Relaxed point defects in Ba7Sr5Mo4N16 (P21)

Each is one defect in a periodic cell, named by the atoms that it adds and removes. Nearby atoms may have rearranged, and its site needn't be the most stable one. Unless it was free, the lattice is the bulk crystal's, which may come from another functional.

Hf in place of one Mo atom (Ba14HfMo7N32Sr10, charge +4), loosely relaxed in r2SCAN:
64
Lattice="10.0159 0 0.0034 0 10.6126 0 -0.0253 0 12.0148" pbc="T T T"
N 6.584 9.792 0.137
N 1.729 0.956 0.433
N 9.248 2.609 0.555
Sr 8.639 8.456 0.72
N 4.428 7.849 0.899
Sr 2.155 9.254 1.349
Sr 7.066 1.449 1.352
Ba 0.601 5.183 1.373
Mo 0.417 1.585 1.548
Ba 5.57 5.471 1.548
Mo 5.623 9.092 1.561
Ba 3.717 2.354 1.887
N 4.608 10.374 2.398
N 9.604 0.05 2.471
N 1.198 2.678 2.832
N 7.016 8.373 2.766
N 0.705 7.685 3.081
N 6.219 2.973 3.367
Hf 8.979 8.935 3.508
N 0.894 6.645 3.934
N 4.494 5.418 4.055
Ba 3.59 7.915 4.17
Ba 8.731 3.23 4.343
N 9.949 5.848 4.295
Mo 5.436 3.954 4.747
Sr 2.133 4.251 4.716
Ba 5.685 0.494 4.814
Ba 1.032 0.49 4.922
Sr 7.076 6.875 4.923
N 9.106 8.92 5.401
N 4.252 2.864 5.67
N 6.761 4.574 5.922
N 3.168 9.784 6.163
N 8.228 1.463 6.395
N 0.75 3.066 6.477
N 5.653 8.089 6.485
Sr 7.823 9.704 7.33
Sr 2.928 1.593 7.419
Ba 9.289 5.308 7.361
Mo 4.48 9.204 7.389
Mo 9.617 1.989 7.491
Ba 1.134 8.513 7.544
Ba 4.429 5.715 7.606
Ba 6.279 2.647 7.928
N 5.397 0.058 8.079
N 0.574 0.505 8.082
N 3.716 8.203 8.745
N 8.919 2.985 8.906
N 8.859 8.21 9.268
N 0.927 5.929 9.433
N 3.572 2.81 9.498
N 5.413 5.203 10.035
Ba 6.346 7.751 10.153
Sr 1.225 3.466 10.273
Mo 9.826 7.062 10.381
Ba 9.761 0.092 10.489
Ba 4.357 0.342 10.612
Mo 4.399 3.819 10.799
Sr 3.028 6.864 10.826
Sr 7.734 3.987 10.909
N 0.866 8.154 11.477
N 8.602 6.232 11.552
N 5.565 2.72 11.762
N 3.081 4.494 11.95

Hf in place of one Mo atom (Ba14HfMo7N32Sr10, charge -1, atomic moments summing to 0.7 μB), loosely relaxed in r2SCAN:
64
Lattice="10.0159 0 0.0034 0 10.6126 0 -0.0253 0 12.0148" pbc="T T T"
N 6.747 9.877 0.214
N 9.31 3.036 0.327
N 4.314 8.093 0.448
Sr 7.191 1.566 1.234
Sr 2.164 9.466 1.249
Hf 0.502 1.807 1.361
Ba 0.578 5.363 1.394
Ba 5.669 5.772 1.389
Mo 5.489 9.205 1.402
Sr 8.726 8.603 1.689
Ba 3.809 2.618 1.778
N 9.352 0.397 2.228
N 4.467 10.542 2.209
N 1.325 3.049 2.746
N 6.353 8.146 2.667
N 6.292 2.845 3.327
N 1.188 8.192 3.26
N 9.411 5.8 3.832
N 4.538 5.291 3.868
Ba 8.825 3.172 4.239
Ba 3.73 7.907 4.222
Ba 5.644 0.45 4.605
Mo 5.507 3.904 4.643
Mo 0.402 7.153 4.585
Ba 0.46 10.574 4.572
Sr 7.151 6.874 4.738
Sr 2.204 4.203 4.787
N 4.337 2.817 5.616
N 9.265 8.227 5.599
N 6.79 4.563 5.833
N 1.72 6.503 5.759
N 3.237 9.876 6.217
N 8.241 1.185 6.286
N 0.691 2.943 6.432
N 5.691 8.123 6.423
Sr 2.816 1.572 7.261
Sr 7.815 9.486 7.281
Mo 9.564 1.856 7.435
Ba 9.429 5.295 7.426
Ba 4.395 5.752 7.4
Mo 4.515 9.204 7.396
Ba 1.2 8.487 7.744
Ba 6.244 2.566 7.829
N 0.555 0.49 8.173
N 5.509 10.556 8.193
N 3.692 8.125 8.677
N 8.792 2.91 8.761
N 3.615 2.9 9.308
N 8.739 8.215 9.323
N 5.45 5.296 9.843
N 0.458 5.75 9.91
Ba 6.198 7.944 10.242
Sr 1.243 3.271 10.316
Ba 9.494 0.016 10.603
Ba 4.28 0.482 10.635
Mo 4.457 3.924 10.615
Sr 7.811 4.228 10.739
Mo 9.5 7.161 10.658
Sr 2.8 6.878 10.762
N 5.632 2.826 11.571
N 0.655 8.218 11.65
N 3.165 4.579 11.796
N 8.168 6.551 11.813
N 1.801 1.075 11.974

Hf in place of one Mo atom (Ba14HfMo7N32Sr10, charge +1, atomic moments summing to 0.6 μB), loosely relaxed in r2SCAN:
64
Lattice="10.0159 0 0.0034 0 10.6126 0 -0.0253 0 12.0148" pbc="T T T"
N 4.381 8.168 0.437
N 6.931 9.927 0.428
Hf 1.152 2.339 0.702
Sr 7.394 1.712 1.147
Sr 2.198 9.497 1.234
Ba 0.507 5.437 1.294
Ba 5.662 5.749 1.392
Mo 5.542 9.21 1.485
Sr 8.683 8.279 1.612
Ba 4.007 2.403 2.042
N 4.48 10.438 2.388
N 0.628 1.681 2.656
N 6.353 8.053 2.673
N 1.33 2.856 2.849
N 1.057 8.367 3.237
N 6.394 2.85 3.34
N 9.264 5.957 3.614
N 4.563 5.241 3.894
Ba 8.896 3.283 4.229
Ba 3.683 7.891 4.228
Mo 0.298 7.214 4.497
Ba 5.73 0.421 4.743
Mo 5.551 3.884 4.681
Sr 2.266 4.214 4.819
Sr 7.065 6.87 4.766
Ba 0.685 10.593 4.768
N 4.352 2.769 5.588
N 1.618 6.496 5.616
N 9.197 8.222 5.595
N 6.768 4.573 5.912
N 8.214 1.217 6.157
N 3.182 9.821 6.233
N 0.706 3.006 6.452
N 5.643 8.078 6.462
Sr 2.814 1.527 7.263
Mo 9.5 1.883 7.33
Ba 9.299 5.369 7.303
Sr 7.81 9.508 7.292
Mo 4.478 9.166 7.414
Ba 4.398 5.712 7.58
Ba 1.173 8.399 7.73
Ba 6.179 2.509 7.825
N 0.465 0.47 8.017
N 5.472 10.545 8.161
N 8.7 2.932 8.651
N 3.678 8.118 8.74
N 3.646 2.93 9.278
N 8.719 8.23 9.335
N 0.532 5.851 9.72
Sr 1.097 3.393 9.79
N 4.998 5.391 10.303
Ba 6.202 7.968 10.314
Ba 9.557 0.074 10.531
Mo 9.503 7.128 10.598
Ba 4.26 0.404 10.652
Sr 7.703 4.145 10.705
Mo 4.211 3.791 10.81
Sr 2.814 6.858 10.809
N 1.819 0.797 11.716
N 5.532 2.794 11.698
N 0.609 8.094 11.722
N 8.176 6.424 11.751
N 2.668 4.014 11.947
N 9.375 2.84 11.993

Hf in place of one Mo atom (Ba14HfMo7N32Sr10, charge +3, atomic moments summing to 0.7 μB), loosely relaxed in r2SCAN:
64
Lattice="10.0159 0 0.0034 0 10.6126 0 -0.0253 0 12.0148" pbc="T T T"
N 1.781 1.214 0.224
N 6.763 9.861 0.157
N 9.287 2.819 0.343
N 4.311 8.06 0.478
Ba 0.728 5.141 1.129
Sr 7.112 1.556 1.249
Ba 5.713 5.69 1.25
Sr 2.209 9.557 1.182
Mo 0.436 1.795 1.379
Mo 5.52 9.177 1.368
Sr 8.684 8.569 1.57
Ba 3.749 2.564 1.777
N 9.561 0.323 2.123
N 4.53 10.508 2.178
N 1.129 2.894 2.723
N 6.431 8.14 2.675
N 1.127 7.922 3.041
N 6.326 2.78 3.34
N 0.298 7.067 3.377
N 4.345 5.083 3.558
Ba 4.082 7.663 3.95
Ba 8.732 3.258 4.38
Mo 5.463 3.939 4.505
Ba 5.621 0.473 4.637
Ba 0.423 0.283 4.688
Sr 2.209 4.119 4.769
Sr 7.432 7.101 4.855
Hf 1.25 7.775 5.376
N 4.357 2.882 5.58
N 6.793 4.754 5.559
N 9.463 8.201 6.021
N 2.677 9.315 6.025
N 1.845 6.147 6.187
N 5.579 8.148 6.27
N 8.26 1.125 6.357
N 0.678 2.831 6.361
Sr 2.838 1.596 7.249
Mo 4.264 9.099 7.187
Sr 7.695 9.466 7.341
Ba 4.342 5.696 7.385
Mo 9.558 1.909 7.506
Ba 9.617 5.46 7.593
N 5.025 0.08 7.703
Ba 6.228 2.665 7.707
Ba 1.121 8.828 8.427
N 0.618 0.756 8.501
N 8.741 3.067 8.68
N 3.751 8.201 8.703
N 3.631 2.833 9.288
N 8.65 8.094 9.394
N 5.409 5.254 9.908
N 0.427 5.665 10.157
Ba 6.139 7.818 10.24
Sr 1.227 3.057 10.285
Ba 4.339 0.432 10.486
Mo 4.431 3.85 10.623
Ba 9.23 0.073 10.789
Sr 7.8 4.181 10.752
Sr 2.817 6.793 10.776
Mo 9.457 7.121 10.773
N 5.618 2.753 11.564
N 0.624 8.292 11.641
N 3.116 4.482 11.797
N 8.179 6.503 11.973
